Relaxed structures from a DFT study of the gas-phase reaction WF6 + Si(NH2)4 → W(NH2)F5 + SiF(NH2)3; second reactant: a molecular model of an amino group, surface modeled: silicon nitride

They can include metastable forms and fragments. Learned potentials proposed many of the starting structures.

A free molecule (5 F, 2 H, 1 N and 1 W atoms, singlet), relaxed in ωB97X-D3(BJ):
9
pbc="F F F"
W 0.484 0.254 -0.114
F 1.22 -1.117 0.866
F 2.106 1.103 -0.496
F -0.575 1.457 -1.017
F 0.821 -0.662 -1.691
F 0.489 1.353 1.381
N -1.188 -0.624 0.28
H -1.266 -1.471 0.828
H -2.09 -0.292 -0.037

The products' complex (6 F, 8 H, 4 N, 1 Si and 1 W atoms, singlet), relaxed in ωB97X-D3(BJ):
20
pbc="F F F"
W -2.593 -0.082 -1.224
F 1.72 -1.652 1.04
F -1.183 0.37 -2.377
F -2.16 1.412 -0.234
F -4.178 -0.212 -0.269
F -3.644 0.757 -2.534
F -2.856 -1.715 -2.036
N -1.495 -1.066 -0.019
H -0.926 -0.588 0.697
H -1.297 -2.057 -0.069
Si 1.819 -0.069 0.751
N 1.626 0.44 -0.846
H 0.737 0.482 -1.323
H 2.4 0.398 -1.489
N 0.427 0.523 1.595
H 0.16 1.485 1.432
H 0.354 0.31 2.581
N 3.393 0.312 1.26
H 3.787 1.235 1.176
H 3.909 -0.282 1.887

The reactants' complex (6 F, 8 H, 4 N, 1 Si and 1 W atoms, singlet), relaxed in ωB97X-D3(BJ):
20
pbc="F F F"
W -1.272 -1.084 1.565
F -0.011 -1.135 2.942
F -1.655 0.741 1.78
F -2.385 -1.108 3.055
F -2.449 -2.478 1.201
F -1.813 -0.645 -0.184
F -0.113 -2.39 0.867
N 0.663 -0.854 -1.809
H 0.923 -0.854 -2.783
H 0.011 -1.592 -1.594
Si 0.655 0.603 -0.934
N 2.142 1.352 -1.277
H 2.323 2.321 -1.074
H 2.968 0.834 -1.524
N -0.503 1.845 -0.996
H -1.432 1.693 -0.632
H -0.502 2.493 -1.768
N 0.525 0.026 0.783
H 0.619 0.829 1.401
H 1.305 -0.597 0.982
